Relaxed structures from a DFT study of the gas-phase reaction SiCl(CH3)3 + cyclo[OSiH2OSiH2] → Si(CH3)3(OSiH2OSiH2Cl); second reactant: a molecular model of a siloxane ring of two Si, surface modeled: silica

They can include metastable forms and fragments. Learned potentials proposed many of the starting structures.

A free molecule (3 C, 1 Cl, 13 H, 2 O and 3 Si atoms, singlet), relaxed in ωB97X-D3(BJ):
22
pbc="F F F"
C -0.337 2.006 -0.044
H -0.557 2.798 0.691
H -1.29 1.694 -0.499
H 0.296 2.443 -0.833
Si 0.52 0.571 0.777
C 2.112 1.124 1.572
H 2.639 0.275 2.036
H 1.92 1.874 2.357
H 2.786 1.577 0.828
C -0.595 -0.248 2.026
H -0.88 0.468 2.814
H -1.52 -0.615 1.553
H -0.097 -1.103 2.511
O 0.916 -0.53 -0.402
Si 0.608 -2.019 -0.953
H 1.863 -2.651 -1.413
H -0.056 -2.835 0.091
O -0.389 -1.937 -2.261
Si -1.594 -0.96 -2.733
H -2.304 -1.581 -3.867
H -1.097 0.392 -3.057
Cl -2.945 -0.74 -1.194
